Relaxed structures from a DFT study of interstitial Cu at the coherent twin boundary on (111) in SiC (F-43m)

They can include metastable forms and reference structures, such as a clean host or a free molecule. Learned potentials proposed many of the starting structures, and made any amorphous part.

A guest at one site (C168CuSi168, charge +1), relaxed in r2SCAN:
337
Lattice="9.2414 -5.3355 0 0 10.671 0 0 0 35.2273" pbc="T T T"
Si 4.621 -2.668 0.002
Si 7.701 -2.668 0.003
Si 0 0 0.003
Si 3.081 -0.001 0.003
Si 6.161 -0.001 0.002
Si 1.54 2.668 0.003
Si 4.62 2.667 0.003
Si 7.701 2.667 0.002
Si 0 5.336 0.002
Si 3.08 5.336 0.002
Si 6.16 5.335 0.002
Si 1.54 8.003 0.003
C 4.621 -2.668 1.884
C 7.701 -2.668 1.885
C 0 -0.001 1.885
C 3.081 -0.001 1.885
C 6.161 -0.001 1.884
C 1.54 2.667 1.885
C 4.621 2.667 1.885
C 7.701 2.667 1.884
C 0 5.335 1.884
C 3.08 5.335 1.884
C 6.161 5.335 1.884
C 1.54 8.003 1.885
Si 6.161 -3.558 2.513
Si 1.54 -0.89 2.513
Si 4.621 -0.89 2.513
Si 7.701 -0.89 2.513
Si 0 1.778 2.513
Si 3.08 1.778 2.513
Si 6.161 1.778 2.513
Si 1.54 4.446 2.513
Si 4.621 4.446 2.513
Si 7.701 4.446 2.513
Si 0 7.114 2.513
Si 3.081 7.114 2.513
C 6.161 -3.558 4.397
C 1.54 -0.89 4.397
C 4.621 -0.89 4.396
C 7.701 -0.89 4.397
C 0 1.778 4.397
C 3.08 1.778 4.397
C 6.161 1.778 4.397
C 1.54 4.446 4.396
C 4.621 4.446 4.397
C 7.701 4.446 4.396
C 0 7.114 4.397
C 3.081 7.114 4.397
Si 7.701 -4.447 5.022
Si 3.081 -1.779 5.022
Si 6.161 -1.779 5.022
Si 1.54 0.889 5.023
Si 4.621 0.889 5.022
Si 7.701 0.889 5.023
Si 0 3.557 5.022
Si 3.081 3.557 5.022
Si 6.161 3.556 5.022
Si 1.54 6.224 5.022
Si 4.621 6.224 5.023
Si 0 8.892 5.022
C 7.701 -4.447 6.908
C 3.081 -1.779 6.908
C 6.161 -1.779 6.908
C 1.54 0.889 6.908
C 4.621 0.889 6.908
C 7.701 0.889 6.908
C 0 3.557 6.908
C 3.081 3.557 6.908
C 6.161 3.557 6.908
C 1.54 6.224 6.908
C 4.621 6.224 6.908
C 0 8.892 6.908
Si 4.621 -2.668 7.537
Si 7.701 -2.668 7.537
Si 0 0 7.537
Si 3.081 0 7.537
Si 6.161 0 7.537
Si 1.54 2.667 7.537
Si 4.621 2.667 7.537
Si 7.701 2.667 7.537
Si 0 5.335 7.537
Si 3.081 5.335 7.537
Si 6.161 5.335 7.537
Si 1.54 8.003 7.537
C 4.621 -2.668 9.429
C 7.701 -2.668 9.429
C 0 0 9.429
C 3.081 0 9.429
C 6.161 0 9.429
C 1.54 2.668 9.429
C 4.621 2.667 9.429
C 7.701 2.667 9.429
C 0 5.335 9.429
C 3.081 5.335 9.429
C 6.161 5.335 9.429
C 1.54 8.003 9.429
Si 1.54 0.889 10.049
Si 7.701 -4.447 10.05
Si 3.081 -1.779 10.05
Si 6.161 -1.779 10.05
Si 4.621 0.889 10.05
Si 7.701 0.889 10.05
Si 0 3.557 10.05
Si 3.08 3.557 10.05
Si 6.161 3.557 10.05
Si 1.54 6.225 10.05
Si 4.621 6.225 10.05
Si 0 8.892 10.05
C 7.701 -4.447 11.939
C 3.081 -1.779 11.939
C 6.161 -1.779 11.939
C 1.54 0.889 11.938
C 4.621 0.889 11.939
C 7.701 0.889 11.939
C 0 3.557 11.939
C 3.08 3.557 11.939
C 6.161 3.557 11.939
C 1.54 6.225 11.939
C 4.621 6.225 11.939
C 0 8.893 11.939
Si 6.161 -3.557 12.56
Si 1.54 -0.889 12.56
Si 4.621 -0.889 12.561
Si 7.701 -0.889 12.56
Si 0 1.778 12.56
Si 3.08 1.778 12.56
Si 6.161 1.778 12.56
Si 1.54 4.446 12.561
Si 4.621 4.446 12.56
Si 7.701 4.446 12.561
Si 0 7.114 12.56
Si 3.081 7.114 12.56
C 6.161 -3.557 14.452
C 1.54 -0.888 14.45
C 4.621 -0.889 14.452
C 7.702 -0.889 14.452
C 0.001 1.778 14.45
C 3.08 1.778 14.45
C 6.161 1.778 14.452
C 1.54 4.447 14.452
C 4.62 4.446 14.452
C 7.701 4.446 14.452
C 0 7.115 14.452
C 3.081 7.115 14.452
Si 4.621 -2.668 15.071
Si 7.703 -2.668 15.069
Si 0 0 15.07
Si 3.08 0 15.07
Si 6.162 0 15.071
Si 1.54 2.668 15.07
Si 4.619 2.667 15.069
Si 7.7 2.667 15.071
Si 0 5.336 15.071
Si 3.08 5.336 15.071
Si 6.16 5.335 15.071
Si 1.54 8.005 15.069
C 4.623 -2.668 16.965
C 7.705 -2.669 16.962
C 0 0 16.964
C 3.081 0 16.964
C 6.163 -0.001 16.965
C 1.54 2.668 16.964
C 4.617 2.666 16.962
C 7.699 2.667 16.965
C 0 5.338 16.965
C 3.08 5.338 16.965
C 6.159 5.334 16.965
C 1.54 8.008 16.962
Si 3.082 -1.778 17.58
Si 6.167 -1.782 17.579
Si 1.54 0.89 17.582
Si 4.622 0.888 17.58
Si 7.701 0.89 17.586
Si 0.001 3.559 17.58
Si 3.079 3.559 17.58
Si 6.155 3.554 17.579
Si 9.239 3.557 17.58
Si 1.54 6.232 17.579
Si 4.621 6.225 17.586
Si 7.7 6.223 17.58
C 3.086 -1.777 19.476
C 6.175 -1.786 19.472
C 1.54 0.89 19.479
C 4.623 0.884 19.476
C 7.701 0.89 19.483
C 6.146 3.549 19.472
C 0.004 3.562 19.476
C 3.077 3.562 19.476
C 9.235 3.558 19.476
C 1.54 6.242 19.472
C 4.621 6.225 19.483
C 7.699 6.22 19.476
Si 9.239 -3.555 20.088
Si 4.641 -0.9 20.071
Si 7.707 -0.888 20.103
Si 3.083 1.78 20.088
Si 6.159 1.774 20.103
Si 9.238 1.784 20.103
Si 4.615 4.447 20.103
Si 7.681 4.435 20.071
Si 1.54 4.47 20.071
Si 3.084 7.119 20.103
Si 6.163 7.109 20.103
Si 1.54 9.779 20.088
C 9.218 -3.543 21.978
C 4.705 -0.938 21.966
C 7.716 -0.888 22
C 3.103 1.792 21.978
C 6.154 1.765 22
C 9.233 1.792 22
C 4.605 4.447 22
C 7.617 4.398 21.966
C 1.54 4.544 21.966
C 3.088 7.128 22
C 6.168 7.101 22
C 1.54 9.756 21.978
Si 7.694 -2.663 22.637
Si 3.235 -0.089 22.562
Si 6.194 -0.002 22.636
Si 9.226 0.031 22.636
Si 7.682 2.641 22.636
Si 4.628 2.672 22.637
Si 1.54 2.847 22.562
Si 9.086 5.247 22.562
Si 6.127 5.334 22.636
Si 3.095 5.366 22.636
Si 1.54 7.995 22.637
Si 4.639 7.976 22.636
Cu 1.541 0.89 23.288
C 4.626 -2.671 24.521
C 7.703 -2.668 24.525
C 3.107 -0.015 24.545
C 6.166 -0.003 24.521
C 1.54 2.699 24.545
C 4.619 2.667 24.525
C 7.695 2.665 24.521
C -0.001 5.342 24.521
C 3.08 5.342 24.521
C 6.155 5.333 24.521
C 9.214 5.321 24.545
C 1.54 8.006 24.525
Si 6.163 -1.779 25.165
Si 9.232 -1.766 25.171
Si 4.635 0.891 25.171
Si 7.701 0.89 25.166
Si 9.235 3.544 25.171
Si 3.089 3.569 25.171
Si 6.159 3.556 25.165
Si 1.54 6.227 25.165
Si 4.62 6.225 25.166
Si 7.686 6.227 25.171
Si 3.086 8.879 25.171
Si 1.54 0.889 25.367
C 7.699 -4.446 27.061
C 6.161 -1.778 27.054
C 9.24 -1.777 27.061
C 4.622 0.89 27.06
C 7.701 0.889 27.054
C 3.081 3.558 27.061
C 6.16 3.557 27.054
C 1.54 6.225 27.054
C 4.62 6.225 27.054
C -0.001 8.891 27.061
C 3.081 8.891 27.061
C 1.54 0.889 27.165
Si 4.623 -2.67 27.691
Si 7.699 -2.666 27.693
Si 3.104 -0.014 27.723
Si 6.164 -0.001 27.691
Si 1.54 2.696 27.723
Si 4.623 2.669 27.693
Si 7.698 2.666 27.691
Si -0.001 5.339 27.691
Si 3.081 5.339 27.691
Si 6.157 5.334 27.691
Si 9.217 5.322 27.723
Si 1.54 8.001 27.693
C 4.622 -2.668 29.571
C 7.701 -2.668 29.572
C 3.087 -0.004 29.589
C 6.162 -0.001 29.571
C 1.54 2.675 29.589
C 4.62 2.668 29.572
C 7.699 2.667 29.571
C 0 5.337 29.571
C 3.08 5.337 29.571
C 6.159 5.334 29.571
C 9.235 5.332 29.589
C 1.54 8.003 29.572
Si 9.238 -3.555 30.213
Si 4.627 -0.893 30.214
Si 7.702 -0.889 30.206
Si 3.083 1.78 30.213
Si 6.16 1.777 30.206
Si 9.24 1.779 30.206
Si 4.619 4.447 30.206
Si 7.694 4.443 30.214
Si 1.54 4.454 30.214
Si 3.081 7.115 30.206
Si 6.161 7.113 30.206
Si 1.54 9.778 30.213
C 6.161 -3.558 32.086
C 1.54 -0.89 32.09
C 4.623 -0.891 32.09
C 7.702 -0.889 32.086
C -0.001 1.779 32.09
C 3.081 1.779 32.09
C 6.16 1.778 32.086
C 1.54 4.449 32.09
C 4.62 4.446 32.086
C 7.698 4.444 32.09
C -0.001 7.114 32.086
C 3.081 7.114 32.086
Si 3.081 -1.779 32.72
Si 6.163 -1.78 32.72
Si 1.54 0.889 32.721
Si 4.622 0.888 32.72
Si 7.701 0.889 32.718
Si 0 3.558 32.72
Si 3.08 3.558 32.72
Si 6.159 3.556 32.72
Si 9.24 3.556 32.72
Si 1.54 6.227 32.72
Si 4.621 6.225 32.718
Si 7.7 6.224 32.72
C 7.701 -4.447 34.6
C 3.081 -1.779 34.6
C 6.162 -1.779 34.6
C 1.54 0.889 34.6
C 4.621 0.889 34.6
C 7.701 0.889 34.599
C 0 3.557 34.6
C 3.08 3.557 34.6
C 6.16 3.556 34.6
C 1.54 6.226 34.6
C 4.621 6.224 34.599
C 0 8.892 34.6

A guest at one site (C168CuSi168, charge +1), relaxed in r2SCAN:
337
Lattice="9.2414 -5.3355 0 0 10.671 0 0 0 35.2273" pbc="T T T"
C 4.621 -2.668 1.872
C 7.702 -2.668 1.873
C 0 0 1.873
C 3.081 0 1.873
C 6.161 0 1.872
C 1.54 2.667 1.873
C 4.621 2.667 1.872
C 7.701 2.668 1.873
C 0 5.336 1.872
C 3.081 5.335 1.872
C 6.161 5.335 1.873
C 1.541 8.003 1.873
Si 6.161 -3.557 2.493
Si 1.541 -0.89 2.494
Si 4.621 -0.89 2.493
Si 7.702 -0.889 2.493
Si 0 1.778 2.494
Si 3.081 1.778 2.493
Si 6.161 1.778 2.493
Si 1.54 4.446 2.493
Si 4.621 4.446 2.493
Si 7.701 4.446 2.494
Si 0 7.114 2.493
Si 3.081 7.114 2.493
C 6.161 -3.557 4.385
C 1.541 -0.89 4.386
C 4.621 -0.89 4.384
C 7.702 -0.889 4.384
C 0 1.779 4.386
C 3.081 1.778 4.385
C 6.161 1.778 4.384
C 1.54 4.446 4.384
C 4.621 4.446 4.384
C 7.701 4.446 4.386
C 0 7.114 4.385
C 3.081 7.114 4.384
Si 7.701 -4.446 5.005
Si 3.082 -1.779 5.004
Si 6.162 -1.778 5.003
Si 1.541 0.889 5.005
Si 4.621 0.888 5.003
Si 7.701 0.889 5.003
Si 0 3.558 5.004
Si 3.08 3.557 5.003
Si 6.16 3.556 5.004
Si 1.541 6.225 5.003
Si 4.621 6.224 5.003
Si 0 8.892 5.005
C 7.701 -4.446 6.899
C 3.084 -1.78 6.897
C 6.163 -1.778 6.895
C 1.541 0.889 6.899
C 4.621 0.887 6.895
C 7.7 0.89 6.895
C 0 3.56 6.897
C 3.079 3.558 6.895
C 6.158 3.555 6.897
C 1.542 6.225 6.895
C 4.621 6.223 6.895
C 0 8.892 6.899
Si 4.627 -2.671 7.516
Si 7.702 -2.666 7.518
Si 0 0 7.521
Si 3.083 -0.002 7.518
Si 6.161 0 7.522
Si 1.54 2.67 7.518
Si 4.615 2.664 7.516
Si 7.699 2.667 7.518
Si 0 5.342 7.516
Si 3.081 5.335 7.522
Si 6.159 5.334 7.518
Si 1.543 8.002 7.518
C 4.636 -2.676 9.413
C 7.705 -2.663 9.418
C 0 0 9.421
C 3.083 -0.006 9.418
C 6.161 0 9.423
C 1.537 2.673 9.418
C 4.606 2.659 9.413
C 7.695 2.668 9.418
C 3.081 5.335 9.423
C 6.159 5.33 9.418
C 0 5.352 9.413
C 1.547 8.004 9.418
Si 7.699 -4.445 10.027
Si 3.101 -1.79 10.01
Si 6.167 -1.778 10.042
Si 1.543 0.891 10.027
Si 4.619 0.884 10.042
Si 7.698 0.893 10.042
Si 6.141 3.545 10.01
Si 0 3.58 10.01
Si 3.075 3.558 10.042
Si 1.544 6.229 10.042
Si 4.623 6.219 10.042
Si 0 8.889 10.027
C 7.679 -4.433 11.916
C 3.165 -1.827 11.905
C 6.176 -1.778 11.939
C 1.563 0.902 11.916
C 4.614 0.876 11.939
C 7.693 0.902 11.939
C 6.078 3.509 11.905
C 3.066 3.558 11.939
C 0 3.653 11.905
C 1.549 6.237 11.939
C 4.628 6.211 11.939
C 0 8.866 11.916
Si 1.694 -0.978 12.501
Si 0 1.956 12.501
Si 7.548 4.357 12.501
Si 6.154 -3.553 12.575
Si 4.654 -0.891 12.575
Si 7.687 -0.86 12.575
Si 3.089 1.783 12.575
Si 6.143 1.751 12.575
Si 4.588 4.444 12.575
Si 1.555 4.476 12.575
Si 0 7.105 12.575
Si 3.099 7.086 12.575
Cu 0 0 13.233
C 6.161 -3.557 14.463
C 1.567 -0.904 14.487
C 4.626 -0.891 14.461
C 7.701 -0.884 14.461
C 0 1.808 14.487
C 3.081 1.778 14.463
C 6.157 1.775 14.461
C 4.616 4.444 14.461
C 7.675 4.431 14.487
C 1.541 4.451 14.461
C 0 7.114 14.463
C 3.085 7.111 14.461
Si 4.621 -2.668 15.1
Si 7.69 -2.658 15.106
Si 3.095 0.004 15.106
Si 6.161 0 15.101
Si 1.552 2.678 15.106
Si 4.621 2.667 15.1
Si 7.698 2.653 15.106
Si 0 5.336 15.1
Si 3.081 5.335 15.101
Si 6.147 5.34 15.106
Si 1.544 7.988 15.106
Si 0 0 15.307
C 4.619 -2.667 16.983
C 7.698 -2.668 16.99
C 3.083 0.003 16.99
C 6.161 0 16.984
C 1.544 2.668 16.99
C 4.623 2.669 16.983
C 7.703 2.665 16.99
C 0 5.333 16.983
C 3.081 5.335 16.984
C 6.159 5.338 16.99
C 1.539 8 16.99
C 0 0 17.1
Si 3.081 -1.779 17.623
Si 6.157 -1.777 17.623
Si 4.625 0.892 17.623
Si 7.702 0.884 17.623
Si 0 3.557 17.623
Si 3.085 3.559 17.623
Si 6.161 3.557 17.623
Si 1.54 6.22 17.623
Si 4.617 6.227 17.623
Si 7.677 -4.432 17.656
Si 1.565 0.903 17.656
Si 0 8.864 17.656
C 7.695 -4.442 19.522
C 3.08 -1.778 19.503
C 6.159 -1.778 19.503
C 1.547 0.893 19.522
C 4.623 0.891 19.503
C 7.702 0.887 19.503
C 0 3.556 19.503
C 3.083 3.558 19.503
C 6.162 3.557 19.503
C 1.54 6.222 19.503
C 4.619 6.226 19.503
C 0 8.885 19.522
Si 6.154 -3.553 20.146
Si 1.543 -0.891 20.145
Si 4.62 -0.888 20.137
Si 7.701 -0.891 20.137
Si 0 1.782 20.145
Si 3.088 1.782 20.146
Si 6.163 1.778 20.137
Si 1.541 4.445 20.137
Si 4.622 4.448 20.137
Si 7.699 4.444 20.145
Si 0 7.106 20.146
Si 3.079 7.114 20.137
C 6.158 -3.555 22.023
C 1.541 -0.89 22.022
C 4.62 -0.889 22.018
C 7.701 -0.89 22.018
C 0 1.779 22.022
C 3.084 1.78 22.023
C 6.162 1.779 22.018
C 1.541 4.445 22.018
C 4.622 4.447 22.018
C 7.701 4.446 22.022
C 0 7.11 22.023
C 3.08 7.114 22.018
Si 6.161 0 22.649
Si 3.081 5.335 22.649
Si 4.619 -2.667 22.652
Si 7.7 -2.667 22.652
Si 0 0 22.652
Si 3.082 0.001 22.652
Si 1.542 2.668 22.652
Si 4.623 2.669 22.652
Si 7.702 2.666 22.652
Si 0 5.333 22.652
Si 6.16 5.336 22.652
Si 1.54 8.002 22.652
C 4.62 -2.667 24.531
C 7.701 -2.668 24.531
C 0 0 24.531
C 3.081 0 24.531
C 6.161 0 24.53
C 1.541 2.668 24.531
C 4.622 2.668 24.531
C 7.702 2.667 24.531
C 0 5.334 24.531
C 3.081 5.335 24.53
C 6.161 5.336 24.531
C 1.541 8.003 24.531
Si 7.701 -4.446 25.166
Si 3.08 -1.778 25.166
Si 6.161 -1.778 25.165
Si 1.541 0.889 25.166
Si 4.621 0.889 25.165
Si 7.702 0.888 25.165
Si 0 3.556 25.166
Si 3.081 3.557 25.165
Si 6.162 3.557 25.166
Si 1.541 6.224 25.165
Si 4.621 6.225 25.165
Si 0 8.892 25.166
C 7.701 -4.446 27.053
C 3.081 -1.779 27.053
C 6.161 -1.779 27.053
C 1.541 0.889 27.053
C 4.621 0.889 27.053
C 7.701 0.889 27.053
C 0 3.557 27.053
C 3.081 3.557 27.053
C 6.161 3.557 27.053
C 1.541 6.224 27.053
C 4.621 6.225 27.053
C 0 8.892 27.053
Si 4.621 -2.668 27.679
Si 7.701 -2.668 27.68
Si 0 0 27.68
Si 3.081 0 27.68
Si 6.161 0 27.679
Si 1.541 2.668 27.68
Si 4.621 2.668 27.679
Si 7.702 2.667 27.68
Si 0 5.335 27.679
Si 3.081 5.335 27.679
Si 6.161 5.335 27.68
Si 1.541 8.003 27.68
C 4.621 -2.668 29.563
C 7.701 -2.668 29.563
C 0 0 29.563
C 3.081 0 29.563
C 6.161 0 29.563
C 1.541 2.668 29.563
C 4.621 2.668 29.563
C 7.702 2.667 29.563
C 0 5.335 29.563
C 3.081 5.335 29.563
C 6.161 5.335 29.563
C 1.541 8.003 29.563
Si 6.161 -3.557 30.19
Si 1.541 -0.89 30.19
Si 4.621 -0.89 30.19
Si 7.701 -0.889 30.19
Si 0 1.778 30.19
Si 3.081 1.778 30.19
Si 6.161 1.778 30.19
Si 1.541 4.446 30.19
Si 4.621 4.446 30.19
Si 7.701 4.446 30.19
Si 0 7.114 30.19
Si 3.081 7.114 30.19
C 6.161 -3.557 32.075
C 1.541 -0.89 32.075
C 4.621 -0.89 32.075
C 7.702 -0.889 32.075
C 0 1.778 32.075
C 3.081 1.778 32.075
C 6.161 1.778 32.075
C 1.541 4.446 32.075
C 4.621 4.446 32.075
C 7.701 4.446 32.075
C 0 7.114 32.075
C 3.081 7.114 32.075
Si 7.702 -4.447 32.7
Si 3.081 -1.779 32.7
Si 6.161 -1.779 32.7
Si 1.541 0.889 32.7
Si 4.621 0.889 32.7
Si 7.701 0.889 32.7
Si 0 3.557 32.7
Si 3.081 3.557 32.7
Si 6.161 3.557 32.7
Si 1.541 6.225 32.7
Si 4.621 6.224 32.7
Si 0 8.892 32.7
C 7.702 -4.447 34.588
C 3.081 -1.779 34.588
C 6.161 -1.779 34.587
C 1.54 0.889 34.588
C 4.621 0.889 34.587
C 7.701 0.889 34.587
C 0 3.557 34.588
C 3.081 3.557 34.587
C 6.161 3.557 34.588
C 1.541 6.225 34.587
C 4.621 6.224 34.587
C 0 8.892 34.588
Si 4.621 -2.668 35.21
Si 7.702 -2.668 35.21
Si 0 0 35.211
Si 3.081 0 35.21
Si 6.161 0 35.21
Si 1.54 2.667 35.21
Si 4.621 2.667 35.21
Si 7.702 2.668 35.21
Si 0 5.335 35.21
Si 3.081 5.335 35.21
Si 6.161 5.335 35.21
Si 1.541 8.003 35.21
